Relaxed structures from a DFT study of the threading screw (c-type) dislocation in AlN (P63mc)

They can include metastable forms and reference structures, such as a clean host or a free molecule. Learned potentials proposed many of the starting structures, and made any amorphous part.

A clean dipole's atoms and cell (336 Al and 336 N atoms), relaxed in r2SCAN:
672
Lattice="17.0616 -18.8947 2.4885 20.2086 18.8947 -2.4885 0 0 9.9566" pbc="T T T"
N 14.281 11.683 -1.476
N 17.376 11.695 -1.277
N 23.55 11.692 -1.332
Al 11.126 9.901 -1.184
N 20.464 11.708 -1.229
N 15.845 14.397 -1.233
N 18.927 14.42 -1.085
N 22.025 14.42 -1.109
Al 26.673 9.88 -1.022
Al 25.105 7.203 -0.887
Al 14.242 9.894 -0.898
Al 23.56 9.892 -0.786
Al 25.123 12.566 -0.81
N 20.479 17.129 -0.817
Al 15.782 7.2 -0.743
Al 21.99 7.209 -0.688
Al 17.35 9.894 -0.718
Al 20.453 9.902 -0.679
Al 15.809 12.586 -0.738
Al 18.888 7.195 -0.641
Al 18.912 12.599 -0.608
Al 22.022 12.598 -0.635
Al 17.318 4.496 -0.522
Al 20.432 4.499 -0.498
Al 17.365 15.291 -0.465
Al 20.477 15.294 -0.413
Al 18.877 1.807 -0.231
N 31.319 1.91 -0.077
N 6.363 2.024 -0.091
N 4.919 4.571 0.02
Al 1.816 0.882 0.089
Al 35.982 0.881 0.102
N 32.899 4.55 0.069
Al 14.238 -0.931 0.178
Al 23.537 -0.872 0.197
Al 4.909 0.931 0.178
Al 32.879 0.872 0.198
Al 11.244 -1.071 0.386
Al 7.902 1.071 0.386
N 8.051 4.566 0.375
N 29.764 4.545 0.451
N 9.552 -1.944 0.625
N 9.594 1.945 0.626
N 9.601 7.23 0.587
Al 12.717 -3.684 0.711
N 28.292 -1.951 0.673
N 28.124 1.952 0.674
Al 6.43 3.685 0.711
N 28.192 7.207 0.701
N 11.156 9.908 0.716
N 7.993 -4.557 0.834
Al 25.02 -3.686 0.758
Al 26.611 -1.418 0.801
Al 29.806 1.421 0.804
Al 31.397 3.686 0.759
N 11.153 4.558 0.834
N 29.822 -4.535 0.914
N 26.594 4.535 0.916
N 12.706 7.221 0.917
N 26.646 9.901 0.879
Al 11.134 -6.332 0.999
Al 8.012 6.333 1
N 25.074 7.212 1.014
N 14.265 9.902 1.002
Al 26.621 -6.324 1.094
Al 29.795 6.324 1.095
N 23.543 9.909 1.114
N 25.107 12.61 1.091
N 4.889 -4.529 1.193
Al 9.597 -3.68 1.205
N 6.395 -1.914 1.231
N 12.751 1.915 1.231
Al 9.55 3.68 1.205
N 14.257 4.529 1.193
N 15.805 7.203 1.156
N 21.979 7.2 1.212
N 17.364 9.898 1.182
N 20.449 9.909 1.222
N 15.836 12.588 1.16
Al 28.211 -3.698 1.279
Al 28.206 3.698 1.28
N 23.51 4.498 1.257
N 18.892 7.187 1.26
Al 28.229 8.994 1.306
N 18.919 12.617 1.293
N 22.013 12.621 1.266
Al 8.027 -6.341 1.367
N 31.382 -1.779 1.368
N 25.034 1.779 1.37
N 17.33 4.475 1.38
N 20.428 4.475 1.404
Al 11.119 6.341 1.368
N 17.386 15.323 1.434
Al 29.762 -6.32 1.466
Al 8.029 -1.059 1.456
Al 11.117 1.059 1.456
Al 26.655 6.321 1.467
Al 12.682 9.015 1.467
Al 26.682 11.685 1.508
N 20.477 15.323 1.486
N 3.379 -1.764 1.593
N 34.432 -1.761 1.639
N 15.767 1.765 1.593
N 21.984 1.761 1.64
Al 25.113 9.001 1.592
Al 14.25 11.692 1.602
Al 6.475 -3.68 1.679
N 18.876 1.766 1.672
Al 12.671 3.68 1.68
Al 14.232 6.329 1.679
Al 15.795 9.003 1.703
Al 23.573 11.695 1.746
Al 31.332 -3.618 1.78
Al 25.085 3.619 1.781
Al 23.546 6.309 1.751
Al 18.902 8.993 1.81
Al 22.005 9.001 1.772
Al 17.365 11.686 1.801
Al 20.467 11.7 1.848
Al 15.829 14.361 1.848
Al 17.333 6.297 1.854
Al 20.443 6.296 1.881
Al 3.384 -3.608 1.975
N 17.31 -0.928 1.99
N 20.43 -0.93 2.003
Al 29.842 -0.946 1.964
N 1.836 0.928 1.99
Al 26.574 0.945 1.967
N 35.987 0.931 2.003
Al 15.762 3.608 1.975
Al 21.99 3.604 2.024
Al 18.923 14.396 1.991
Al 22.037 14.399 1.968
N 23.543 -0.952 2.089
N 14.17 -0.932 2.065
N 4.976 0.932 2.065
N 32.873 0.953 2.089
Al 18.878 3.601 2.076
Al 4.959 -0.937 2.216
Al 14.187 0.938 2.216
N 15.745 -3.61 2.337
N 18.865 -3.613 2.277
Al 1.831 -0.913 2.346
Al 32.873 -0.916 2.312
Al 17.315 0.914 2.346
Al 23.543 0.916 2.312
Al 20.478 17.088 2.259
N 15.78 -14.388 2.379
N 18.891 -14.387 2.361
N 21.976 -3.62 2.366
Al 35.984 -0.913 2.365
Al 20.432 0.913 2.365
N 17.332 -11.694 2.505
N 18.877 -8.992 2.544
N 17.316 -6.3 2.474
N 20.427 -6.304 2.499
N 26.606 -0.994 2.511
N 29.81 0.995 2.514
N 14.229 -11.679 2.608
N 20.432 -11.676 2.554
N 15.773 -8.996 2.584
N 14.204 -6.307 2.607
N 12.618 -3.603 2.587
N 25.069 -3.648 2.645
N 6.528 3.603 2.587
N 31.347 3.648 2.646
N 21.987 -8.998 2.653
N 23.533 -6.322 2.674
Al 15.754 -1.769 2.719
Al 18.869 -1.779 2.678
Al 21.975 -1.779 2.739
Al 3.392 1.769 2.719
Al 34.441 1.779 2.739
N 23.551 -11.671 2.757
N 12.66 -8.995 2.768
Al 17.339 -15.315 2.866
Al 20.436 -15.301 2.925
N 11.111 -11.676 2.854
N 25.1 -8.998 2.892
N 11.093 -6.301 2.899
Al 17.312 -4.479 2.949
N 8.053 6.301 2.899
Al 14.247 -15.311 2.957
N 26.647 -6.329 2.99
Al 20.411 -4.483 2.967
Al 12.663 -1.759 3.018
Al 25.043 -1.801 3.012
Al 6.483 1.76 3.018
Al 31.374 1.801 3.013
N 29.769 6.329 2.992
Al 15.79 -12.608 3.088
Al 18.883 -12.608 3.063
Al 17.331 -9.902 3.133
N 9.544 -8.997 3.058
Al 15.778 -7.193 3.144
Al 18.868 -7.187 3.093
Al 14.215 -4.488 3.104
Al 23.492 -4.51 3.148
N 9.535 -3.57 3.102
N 9.611 3.571 3.102
Al 4.931 4.489 3.105
Al 32.925 4.511 3.149
Al 21.966 -12.57 3.198
Al 14.239 -9.894 3.244
Al 20.418 -9.892 3.173
Al 21.959 -7.199 3.197
N 28.197 -3.693 3.16
N 28.219 3.693 3.161
N 28.199 8.987 3.205
Al 12.702 -12.575 3.267
Al 12.68 -7.2 3.348
N 7.994 -6.294 3.268
N 7.954 -0.825 3.329
N 11.192 0.825 3.329
N 11.153 6.295 3.268
Al 23.52 -9.889 3.357
Al 25.063 -7.207 3.442
N 29.785 -6.303 3.365
N 26.632 6.304 3.366
N 12.709 8.994 3.368
N 26.649 11.674 3.406
Al 11.134 -9.893 3.484
Al 11.128 -4.501 3.464
Al 26.596 -4.539 3.522
N 11.055 -0.712 3.453
N 8.092 0.712 3.453
Al 8.018 4.502 3.464
Al 29.82 4.539 3.523
N 25.091 8.993 3.491
N 14.281 11.683 3.502
Al 26.631 -9.879 3.646
N 6.46 -3.564 3.585
N 12.687 3.565 3.585
N 14.248 6.285 3.58
N 23.519 6.307 3.65
N 15.812 8.986 3.603
N 23.55 11.692 3.646
Al 9.579 -7.21 3.667
N 31.395 -3.643 3.667
Al 9.491 -1.792 3.728
N 29.825 -1.236 3.708
N 26.592 1.234 3.711
Al 9.655 1.793 3.728
N 25.022 3.643 3.668
Al 9.567 7.21 3.668
N 18.906 8.986 3.711
N 21.991 8.997 3.672
N 17.376 11.695 3.701
N 20.464 11.708 3.75
N 15.845 14.397 3.746
Al 28.191 -7.194 3.776
Al 28.216 -1.927 3.762
Al 28.201 1.926 3.764
N 17.342 6.274 3.755
N 20.436 6.278 3.782
Al 28.226 7.195 3.777
Al 11.126 9.901 3.795
Al 8.037 -4.516 3.92
N 3.368 -3.564 3.878
N 15.778 3.564 3.878
N 21.969 3.573 3.923
Al 11.11 4.517 3.92
N 18.927 14.42 3.894
N 22.025 14.42 3.87
Al 29.77 -4.513 3.991
N 18.878 3.572 3.975
Al 26.646 4.514 3.992
Al 12.673 7.21 3.996
Al 26.673 9.88 3.957
N 4.907 -0.826 4.128
N 14.239 0.826 4.128
Al 25.105 7.203 4.092
Al 14.242 9.894 4.081
N 1.819 -0.875 4.245
N 32.884 -0.861 4.199
N 17.328 0.876 4.245
N 23.533 0.862 4.199
Al 15.782 7.2 4.235
Al 23.56 9.892 4.192
Al 15.809 12.586 4.24
Al 25.123 12.566 4.168
N 20.479 17.129 4.161
Al 4.936 -4.507 4.274
Al 6.465 -1.788 4.338
N 35.984 -0.876 4.264
N 20.432 0.876 4.264
Al 12.681 1.789 4.338
Al 14.21 4.507 4.274
Al 23.527 4.534 4.337
Al 18.888 7.195 4.337
Al 21.99 7.209 4.29
Al 17.35 9.894 4.261
Al 20.453 9.902 4.299
Al 22.022 12.598 4.343
Al 18.912 12.599 4.37
Al 31.308 -1.873 4.462
Al 25.109 1.873 4.463
Al 17.318 4.496 4.456
Al 20.432 4.499 4.48
Al 17.365 15.291 4.513
N 15.782 -1.825 4.619
N 18.884 -1.813 4.579
N 22.006 -1.818 4.641
N 3.365 1.826 4.619
N 34.411 1.818 4.641
Al 20.477 15.294 4.565
Al 3.394 -1.796 4.67
Al 34.416 -1.807 4.714
Al 15.752 1.797 4.67
Al 18.877 1.807 4.747
Al 22 1.808 4.714
N 17.343 -15.281 4.766
N 20.463 -15.284 4.826
N 14.232 -15.274 4.855
N 17.317 -4.508 4.851
N 20.428 -4.506 4.868
N 12.784 -2.024 4.888
N 25.098 -1.909 4.9
N 31.319 1.91 4.902
N 6.363 2.024 4.888
N 15.781 -12.591 4.988
N 18.892 -12.595 4.963
N 17.331 -9.902 5.034
N 15.776 -7.218 5.043
N 18.876 -7.2 4.994
N 14.227 -4.571 4.998
N 23.518 -4.55 5.047
N 4.919 4.571 4.998
N 32.899 4.55 5.047
N 22.004 -12.587 5.096
N 14.221 -9.896 5.142
N 20.435 -9.898 5.073
N 21.979 -7.215 5.097
Al 17.331 -0.882 5.067
Al 20.434 -0.88 5.08
Al 1.816 0.882 5.067
Al 35.982 0.881 5.08
Al 17.339 -17.115 5.167
N 12.675 -12.572 5.164
N 12.657 -7.223 5.246
Al 14.238 -0.931 5.156
Al 23.537 -0.872 5.176
Al 4.909 0.931 5.156
Al 32.879 0.872 5.176
N 23.548 -9.899 5.257
N 25.097 -7.218 5.342
Al 18.896 -14.415 5.438
N 11.108 -9.896 5.381
N 11.095 -4.566 5.353
N 26.653 -4.545 5.428
Al 15.771 -3.593 5.414
Al 18.869 -3.579 5.355
Al 21.961 -3.583 5.446
Al 11.244 -1.071 5.364
Al 7.902 1.071 5.364
N 29.764 4.545 5.429
N 8.051 4.566 5.353
Al 15.797 -14.411 5.456
N 26.664 -9.897 5.547
Al 17.34 -11.707 5.582
Al 20.43 -11.701 5.633
Al 18.877 -8.992 5.622
N 9.545 -7.229 5.564
Al 17.325 -6.286 5.552
Al 20.418 -6.286 5.577
N 9.552 -1.944 5.604
N 9.594 1.945 5.604
N 9.601 7.23 5.565
Al 14.249 -11.696 5.687
Al 15.79 -9.002 5.663
Al 21.969 -9 5.733
N 28.225 -7.207 5.678
Al 14.242 -6.324 5.688
Al 12.717 -3.684 5.689
Al 25.02 -3.686 5.737
N 28.292 -1.951 5.651
N 28.124 1.952 5.652
Al 6.43 3.685 5.689
Al 31.397 3.686 5.738
N 28.192 7.207 5.679
N 11.156 9.908 5.694
Al 23.528 -11.694 5.837
Al 12.688 -9.005 5.847
Al 23.506 -6.319 5.756
N 7.993 -4.557 5.812
Al 26.611 -1.418 5.78
Al 29.806 1.421 5.783
N 11.153 4.558 5.812
Al 11.145 -11.687 5.932
N 29.822 -4.535 5.893
N 26.594 4.535 5.894
N 12.706 7.221 5.895
N 26.646 9.901 5.857
Al 25.074 -9.001 5.973
Al 11.134 -6.332 5.978
Al 8.012 6.333 5.978
N 25.074 7.212 5.992
N 14.265 9.902 5.98
Al 9.577 -9.016 6.136
Al 26.621 -6.324 6.072
Al 29.795 6.324 6.073
N 15.805 7.203 6.135
N 23.543 9.909 6.093
N 15.836 12.588 6.139
N 25.107 12.61 6.069
N 4.89 -4.529 6.171
Al 9.597 -3.68 6.184
N 6.395 -1.914 6.209
N 12.751 1.915 6.209
Al 9.55 3.68 6.184
N 14.257 4.529 6.171
N 23.51 4.498 6.235
N 18.892 7.187 6.239
N 21.979 7.2 6.19
N 17.364 9.898 6.161
N 20.449 9.909 6.2
N 22.013 12.621 6.245
Al 8.027 -6.341 6.346
Al 28.211 -3.698 6.257
N 31.382 -1.779 6.346
N 25.034 1.779 6.348
Al 28.206 3.699 6.259
Al 11.119 6.341 6.346
Al 28.229 8.994 6.284
N 18.919 12.617 6.271
Al 29.762 -6.32 6.444
Al 8.029 -1.059 6.434
Al 11.117 1.059 6.434
N 17.33 4.475 6.359
N 20.428 4.475 6.382
Al 26.655 6.321 6.445
Al 12.682 9.015 6.445
N 17.386 15.323 6.412
Al 26.682 11.685 6.486
N 20.478 15.323 6.465
N 3.379 -1.764 6.572
N 34.432 -1.761 6.618
N 15.767 1.765 6.572
N 18.876 1.766 6.65
N 21.984 1.761 6.618
Al 25.113 9.001 6.57
Al 14.25 11.692 6.58
Al 6.475 -3.68 6.658
Al 12.671 3.68 6.658
Al 14.232 6.329 6.657
Al 23.546 6.309 6.73
Al 15.795 9.003 6.681
Al 22.005 9.001 6.75
Al 23.573 11.695 6.724
Al 31.332 -3.618 6.758
Al 25.085 3.619 6.76
Al 17.333 6.297 6.832
Al 18.902 8.993 6.788
Al 17.365 11.686 6.779
Al 20.467 11.7 6.826
Al 15.829 14.361 6.826
Al 29.842 -0.946 6.943
Al 26.574 0.945 6.945
Al 20.443 6.296 6.859
Al 22.037 14.399 6.946
Al 3.384 -3.608 6.954
N 14.17 -0.932 7.043
N 17.31 -0.928 6.968
N 20.43 -0.93 6.981
N 1.836 0.928 6.969
N 4.976 0.932 7.043
N 35.987 0.931 6.981
Al 15.762 3.608 6.954
Al 21.99 3.604 7.003
Al 18.923 14.396 6.97
N 17.323 -17.082 7.068
N 23.543 -0.952 7.067
N 32.873 0.953 7.067
Al 18.878 3.601 7.054
Al 4.959 -0.937 7.194
Al 14.187 0.938 7.194
Al 20.478 17.088 7.237
N 18.891 -14.387 7.339
N 15.745 -3.61 7.315
N 18.865 -3.613 7.256
N 21.976 -3.62 7.345
Al 1.831 -0.913 7.324
Al 32.873 -0.916 7.29
Al 35.984 -0.913 7.343
Al 17.315 0.914 7.324
Al 20.432 0.913 7.343
Al 23.543 0.916 7.29
N 15.78 -14.388 7.357
N 17.332 -11.694 7.483
N 20.432 -11.676 7.532
N 18.877 -8.992 7.523
N 17.316 -6.3 7.453
N 20.427 -6.304 7.477
N 26.606 -0.994 7.49
N 29.81 0.995 7.492
N 14.229 -11.679 7.586
N 15.773 -8.996 7.562
N 21.987 -8.998 7.631
N 14.204 -6.307 7.585
N 12.618 -3.603 7.565
N 25.069 -3.648 7.624
N 6.528 3.603 7.566
N 31.347 3.648 7.625
N 23.551 -11.671 7.735
N 12.66 -8.995 7.746
N 23.533 -6.322 7.653
Al 15.754 -1.769 7.697
Al 18.869 -1.779 7.657
Al 21.975 -1.779 7.717
Al 3.392 1.769 7.697
Al 34.441 1.779 7.717
Al 17.339 -15.315 7.844
N 11.111 -11.676 7.832
Al 14.247 -15.311 7.935
Al 20.436 -15.301 7.903
N 25.1 -8.998 7.87
N 11.093 -6.301 7.877
Al 17.312 -4.479 7.928
Al 20.411 -4.483 7.945
N 8.053 6.301 7.878
Al 18.883 -12.608 8.041
N 9.544 -8.997 8.036
N 26.647 -6.329 7.969
Al 12.663 -1.759 7.997
Al 25.043 -1.801 7.99
Al 6.483 1.76 7.997
Al 31.374 1.801 7.991
N 29.769 6.329 7.97
Al 15.79 -12.608 8.066
Al 17.331 -9.902 8.112
Al 15.778 -7.193 8.122
Al 18.868 -7.187 8.072
Al 14.215 -4.488 8.083
Al 23.492 -4.51 8.127
N 28.197 -3.693 8.138
N 9.535 -3.57 8.08
N 9.611 3.571 8.081
N 28.219 3.693 8.14
Al 4.931 4.489 8.083
Al 32.925 4.511 8.128
Al 12.702 -12.575 8.246
Al 21.966 -12.57 8.177
Al 14.239 -9.894 8.222
Al 20.418 -9.892 8.152
Al 21.959 -7.199 8.176
N 7.994 -6.294 8.246
N 11.153 6.295 8.247
N 28.199 8.987 8.183
Al 23.52 -9.889 8.335
Al 12.68 -7.2 8.327
N 29.785 -6.303 8.343
N 7.954 -0.825 8.307
N 11.192 0.825 8.307
N 26.632 6.304 8.344
N 12.709 8.994 8.346
Al 25.063 -7.207 8.42
Al 11.128 -4.501 8.442
N 11.055 -0.712 8.431
N 8.092 0.713 8.431
Al 8.018 4.502 8.443
N 26.649 11.674 8.385
Al 11.134 -9.893 8.462
Al 26.596 -4.539 8.5
Al 29.82 4.539 8.501
N 25.091 8.993 8.47
Al 26.631 -9.879 8.624
Al 9.579 -7.21 8.646
N 6.46 -3.564 8.563
N 31.395 -3.643 8.645
N 12.687 3.565 8.563
N 25.022 3.643 8.647
N 14.248 6.285 8.558
N 23.519 6.307 8.628
Al 9.567 7.21 8.646
N 15.812 8.986 8.582
N 21.991 8.997 8.65
Al 28.216 -1.927 8.741
Al 9.491 -1.792 8.707
N 29.825 -1.236 8.686
N 26.592 1.234 8.689
Al 9.655 1.793 8.707
Al 28.201 1.926 8.742
N 17.342 6.274 8.734
N 18.906 8.986 8.689
Al 28.191 -7.194 8.754
N 20.436 6.278 8.76
Al 28.226 7.195 8.755
Al 8.037 -4.516 8.898
N 3.368 -3.564 8.856
N 15.778 3.564 8.857
N 21.969 3.573 8.902
Al 11.11 4.517 8.898
Al 29.77 -4.513 8.969
N 18.878 3.572 8.953
Al 26.646 4.514 8.97
Al 12.673 7.21 8.975
N 4.907 -0.826 9.106
N 14.239 0.826 9.106
N 1.819 -0.875 9.223
N 32.884 -0.861 9.177
N 35.984 -0.876 9.242
N 17.328 0.876 9.223
N 20.432 0.876 9.242
N 23.533 0.862 9.178
Al 4.936 -4.507 9.252
Al 6.465 -1.788 9.316
Al 12.681 1.789 9.316
Al 14.21 4.507 9.253
Al 23.527 4.534 9.315
Al 31.308 -1.873 9.44
Al 25.109 1.873 9.441
Al 3.394 -1.796 9.648
N 15.782 -1.825 9.597
N 18.884 -1.813 9.558
N 22.006 -1.818 9.619
N 3.365 1.826 9.597
Al 15.752 1.797 9.648
N 34.411 1.818 9.62
N 17.343 -15.281 9.744
Al 34.416 -1.807 9.692
Al 22 1.808 9.692
N 14.232 -15.274 9.834
N 20.463 -15.284 9.804
N 17.317 -4.508 9.829
N 20.428 -4.506 9.847
N 18.892 -12.595 9.942
N 12.784 -2.024 9.866
N 25.098 -1.909 9.879
N 15.781 -12.591 9.966
N 17.331 -9.902 10.012
N 15.776 -7.218 10.021
N 18.876 -7.2 9.973
N 14.227 -4.571 9.976
N 23.518 -4.55 10.025
Al 17.331 -0.882 10.045
Al 17.339 -17.115 10.145
N 12.675 -12.572 10.142
N 22.004 -12.587 10.074
N 14.221 -9.896 10.121
N 20.435 -9.898 10.051
N 21.979 -7.215 10.075
Al 20.434 -0.88 10.058
N 23.548 -9.899 10.235
N 12.657 -7.223 10.224
N 25.097 -7.218 10.321
N 11.095 -4.566 10.331
Al 18.869 -3.579 10.334
Al 15.797 -14.411 10.434
Al 18.896 -14.415 10.416
N 11.108 -9.896 10.36
N 26.653 -4.545 10.406
Al 15.771 -3.593 10.393
Al 21.961 -3.583 10.425
N 26.664 -9.897 10.525
N 9.545 -7.229 10.543
Al 17.325 -6.286 10.531
Al 17.34 -11.707 10.561
Al 20.43 -11.701 10.611
Al 15.79 -9.002 10.641
Al 18.877 -8.992 10.601
Al 20.418 -6.286 10.555
Al 14.249 -11.696 10.665
Al 21.969 -9 10.711
N 28.225 -7.207 10.656
Al 14.242 -6.324 10.666
Al 23.506 -6.319 10.734
Al 23.528 -11.694 10.815
Al 12.688 -9.005 10.825
Al 11.145 -11.687 10.91
Al 25.074 -9.001 10.951
Al 9.577 -9.016 11.114
N 17.323 -17.082 12.046
